Relaxed surfaces of KCu4Se3 (P4/mmm)

Miller indices refer to the conventional cell with roughly a = 4.0 Å, c = 9.7 Å. A slab's termination, or an adsorbate's site, needn't be the most stable one. Unless it was free, the lattice is the bulk crystal's, which may come from another functional.

A (102) slab (12 Cu, 3 K and 9 Se atoms), relaxed in r2SCAN with the first 8 atoms held:
24
Lattice="3.9756 0 0 0 12.6456 0 0 0 23.7308" pbc="T T F"
Cu 1.988 0.094 10.871
Cu 0 3.802 11.314
Se 1.988 10.424 11.555
Se 0 1.323 11.865
K 0 7.646 11.865
Se 1.988 4.868 12.175
Cu 0 11.49 12.417
Cu 1.988 2.553 12.859
Se 1.988 0.277 8.394
Se 0 3.892 8.558
Cu 0 6.269 8.74
Cu 1.988 2.624 8.815
K 0 10.175 8.824
Se 1.988 7.439 8.937
Cu 0 1.137 9.366
Cu 1.988 5.07 9.783
Cu 1.988 10.223 13.948
Cu 0 1.51 14.365
Se 1.988 7.853 14.794
Cu 1.988 0.023 14.916
K 0 5.117 14.907
Cu 0 9.024 14.991
Se 0 11.4 15.173
Se 1.988 2.369 15.336

A (102) slab (12 Cu, 3 K and 9 Se atoms), relaxed in r2SCAN with the first 13 atoms held:
24
Lattice="3.9756 0 0 0 12.6456 0 0 0 23.7308" pbc="T T F"
Se 1.988 0.277 7.144
Se 0 3.892 7.308
Cu 0 6.269 7.49
Cu 1.988 2.624 7.565
K 0 10.175 7.574
Se 1.988 7.439 7.687
Cu 0 1.137 8.116
Cu 1.988 5.07 8.533
Cu 1.988 0.094 9.621
Cu 0 3.802 10.064
Se 1.988 10.424 10.305
Se 0 1.323 10.615
K 0 7.646 10.615
Se 1.988 4.86 10.945
Cu 0 11.19 11.54
Cu 1.988 2.549 11.643
Cu 1.988 10.054 12.69
Cu 0 1.409 13.106
Se 1.988 7.759 13.598
K 0 5.047 13.668
Cu 1.988 12.578 13.705
Cu 0 8.955 13.773
Se 0 11.333 14.027
Se 1.988 2.292 14.08

A (102) slab with H added as an adsorbate (24 Cu, 1 H, 6 K and 18 Se atoms), relaxed in r2SCAN with the first 26 atoms held:
49
Lattice="7.9512 0 0 0 12.6456 0 0 0 23.7308" pbc="T T F"
Se 1.988 0.277 7.144
Se 5.963 0.277 7.144
Se 0 3.892 7.308
Se 3.976 3.892 7.308
Cu 0 6.269 7.49
Cu 3.976 6.269 7.49
Cu 1.988 2.624 7.565
Cu 5.963 2.624 7.565
K 0 10.175 7.574
K 3.976 10.175 7.574
Se 1.988 7.439 7.687
Se 5.963 7.439 7.687
Cu 0 1.137 8.116
Cu 3.976 1.137 8.116
Cu 1.988 5.07 8.533
Cu 5.963 5.07 8.533
Cu 1.988 0.094 9.621
Cu 5.963 0.094 9.621
Cu 0 3.802 10.064
Cu 3.976 3.802 10.064
Se 1.988 10.424 10.305
Se 5.963 10.424 10.305
Se 0 1.323 10.615
Se 3.976 1.323 10.615
K 0 7.646 10.615
K 3.976 7.646 10.615
Cu 1.988 2.538 10.272
Se 5.963 4.862 10.935
Se 1.988 4.861 10.989
Cu 0.029 11.142 11.643
Cu 3.947 11.142 11.643
Cu 5.963 2.593 11.695
Cu 1.988 9.779 12.575
Cu 5.963 9.97 12.683
Cu 4.008 1.179 13.058
Cu 7.919 1.179 13.058
Cu 1.988 12.281 13.324
Se 5.963 7.678 13.612
K 4.009 4.982 13.653
K 7.918 4.982 13.653
Se 1.988 7.654 13.666
Cu 3.979 8.883 13.803
Cu 7.948 8.883 13.803
Cu 5.963 12.447 13.768
Se 1.988 2.165 13.944
Se 5.963 2.184 14.072
Se 0 11.249 14.117
Se 3.975 11.249 14.117
H 1.988 1.715 15.347

A (102) slab with H added as an adsorbate (24 Cu, 1 H, 6 K and 18 Se atoms), relaxed in r2SCAN with the first 26 atoms held:
49
Lattice="7.9512 0 0 0 12.6456 0 0 0 23.7308" pbc="T T F"
Se 1.988 0.277 7.144
Se 5.963 0.277 7.144
Se 0 3.892 7.308
Se 3.976 3.892 7.308
Cu 0 6.269 7.49
Cu 3.976 6.269 7.49
Cu 1.988 2.624 7.565
Cu 5.963 2.624 7.565
K 0 10.175 7.574
K 3.976 10.175 7.574
Se 1.988 7.439 7.687
Se 5.963 7.439 7.687
Cu 0 1.137 8.116
Cu 3.976 1.137 8.116
Cu 1.988 5.07 8.533
Cu 5.963 5.07 8.533
Cu 1.988 0.094 9.621
Cu 5.963 0.094 9.621
Cu 0 3.802 10.064
Cu 3.976 3.802 10.064
Se 1.988 10.424 10.305
Se 5.963 10.424 10.305
Se 0 1.323 10.615
Se 3.976 1.323 10.615
K 0 7.646 10.615
K 3.976 7.646 10.615
Se 1.988 4.874 10.929
Se 5.963 4.797 11.011
Cu 3.985 11.131 11.533
Cu 7.941 11.131 11.533
Cu 5.963 2.421 11.726
Cu 1.988 2.557 11.658
Cu 5.963 9.745 12.519
Cu 1.988 10.277 12.809
Cu 5.963 12.327 12.773
Cu 4.005 1.512 13.123
Cu 7.922 1.512 13.123
K 0.079 5.239 13.619
K 3.896 5.239 13.619
Se 1.988 7.923 13.668
Cu 1.988 0.126 13.786
Cu 0.001 9.121 13.845
Cu 3.975 9.121 13.845
Se 5.963 7.849 13.888
Se 4.002 11.551 13.967
Se 7.925 11.551 13.967
Se 1.988 2.484 14.093
Se 5.963 2.218 14.345
H 5.963 3.703 14.488

A (102) slab (24 Cu, 6 K and 18 Se atoms), relaxed in r2SCAN with the first 26 atoms held:
48
Lattice="7.9512 0 0 0 12.6456 0 0 0 23.7308" pbc="T T F"
Se 1.988 0.277 7.144
Se 5.963 0.277 7.144
Se 0 3.892 7.308
Se 3.976 3.892 7.308
Cu 0 6.269 7.49
Cu 3.976 6.269 7.49
Cu 1.988 2.624 7.565
Cu 5.963 2.624 7.565
K 0 10.175 7.574
K 3.976 10.175 7.574
Se 1.988 7.439 7.687
Se 5.963 7.439 7.687
Cu 0 1.137 8.116
Cu 3.976 1.137 8.116
Cu 1.988 5.07 8.533
Cu 5.963 5.07 8.533
Cu 1.988 0.094 9.621
Cu 5.963 0.094 9.621
Cu 0 3.802 10.064
Cu 3.976 3.802 10.064
Se 1.988 10.424 10.305
Se 5.963 10.424 10.305
Se 0 1.323 10.615
Se 3.976 1.323 10.615
K 0 7.646 10.615
K 3.976 7.646 10.615
Se 1.988 4.864 10.944
Se 5.963 4.869 10.943
Cu 0 11.174 11.55
Cu 3.976 11.174 11.55
Cu 1.988 2.552 11.643
Cu 5.963 2.559 11.641
Cu 1.988 10.048 12.69
Cu 5.963 10.041 12.686
Cu 0 1.407 13.098
Cu 3.975 1.407 13.098
Se 1.988 7.755 13.603
Se 5.963 7.755 13.611
K 0 5.044 13.664
K 3.975 5.044 13.664
Cu 1.988 12.572 13.707
Cu 5.963 12.571 13.702
Cu 0 8.95 13.774
Cu 3.975 8.95 13.774
Se 0 11.328 14.034
Se 3.976 11.328 14.034
Se 1.988 2.287 14.075
Se 5.963 2.287 14.074

A (102) slab with CO added as an adsorbate (1 C, 24 Cu, 6 K, 1 O and 18 Se atoms), relaxed in r2SCAN with the first 26 atoms held:
50
Lattice="7.9512 0 0 0 12.6456 0 0 0 23.7308" pbc="T T F"
Se 1.988 0.277 7.144
Se 5.963 0.277 7.144
Se 0 3.892 7.308
Se 3.976 3.892 7.308
Cu 0 6.269 7.49
Cu 3.976 6.269 7.49
Cu 1.988 2.624 7.565
Cu 5.963 2.624 7.565
K 0 10.175 7.574
K 3.976 10.175 7.574
Se 1.988 7.439 7.687
Se 5.963 7.439 7.687
Cu 0 1.137 8.116
Cu 3.976 1.137 8.116
Cu 1.988 5.07 8.533
Cu 5.963 5.07 8.533
Cu 1.988 0.094 9.621
Cu 5.963 0.094 9.621
Cu 0 3.802 10.064
Cu 3.976 3.802 10.064
Se 1.988 10.424 10.305
Se 5.963 10.424 10.305
Se 0 1.323 10.615
Se 3.976 1.323 10.615
K 0 7.646 10.615
K 3.976 7.646 10.615
Se 1.988 4.858 10.941
Se 5.964 4.859 10.941
Cu 0 11.443 11.364
Cu 1.992 2.552 11.646
Cu 5.96 2.553 11.646
Cu 3.976 10.931 11.662
Cu 1.779 10.041 12.703
Cu 6.175 10.041 12.704
Cu 0.001 1.321 13.145
Cu 3.976 1.488 13.092
Se 1.945 7.785 13.5
Se 6.012 7.786 13.502
K 0.001 5.031 13.627
K 3.977 5.093 13.668
Cu 3.978 8.964 13.673
Cu 2.055 12.586 13.683
Cu 5.898 12.587 13.684
Se 0.001 11.382 13.876
Se 1.972 2.304 14.079
Se 5.981 2.305 14.078
Se 3.977 11.317 14.083
Cu 0.004 8.803 14.525
C 7.948 9.025 16.339
O 7.941 9.083 17.474

A (102) slab with CO added as an adsorbate (1 C, 24 Cu, 6 K, 1 O and 18 Se atoms), relaxed in r2SCAN with the first 26 atoms held:
50
Lattice="7.9512 0 0 0 12.6456 0 0 0 23.7308" pbc="T T F"
Se 1.988 0.277 7.144
Se 5.963 0.277 7.144
Se 0 3.892 7.308
Se 3.976 3.892 7.308
Cu 0 6.269 7.49
Cu 3.976 6.269 7.49
Cu 1.988 2.624 7.565
Cu 5.963 2.624 7.565
K 0 10.175 7.574
K 3.976 10.175 7.574
Se 1.988 7.439 7.687
Se 5.963 7.439 7.687
Cu 0 1.137 8.116
Cu 3.976 1.137 8.116
Cu 1.988 5.07 8.533
Cu 5.963 5.07 8.533
Cu 1.988 0.094 9.621
Cu 5.963 0.094 9.621
Cu 0 3.802 10.064
Cu 3.976 3.802 10.064
Se 1.988 10.424 10.305
Se 5.963 10.424 10.305
Se 0 1.323 10.615
Se 3.976 1.323 10.615
K 0 7.646 10.615
K 3.976 7.646 10.615
Se 1.987 4.866 10.943
Se 5.964 4.866 10.943
Cu 0 11.328 11.498
Cu 2.002 2.558 11.647
Cu 5.949 2.558 11.647
Cu 3.976 11.044 11.591
Cu 1.916 10.054 12.685
Cu 6.035 10.054 12.685
Cu 0 1.442 13.095
Cu 3.976 1.38 13.105
Se 2.01 7.768 13.615
Se 5.941 7.768 13.615
K 0 5.047 13.682
K 3.976 5.04 13.673
Cu 3.976 9.018 13.727
Cu 1.964 12.575 13.698
Cu 5.987 12.575 13.698
Cu 0 8.901 13.811
Se 0 11.298 14.025
Se 3.976 11.375 14.041
Se 1.991 2.287 14.08
Se 5.96 2.287 14.08
C 0 6.458 16.397
O 0 7.146 17.289
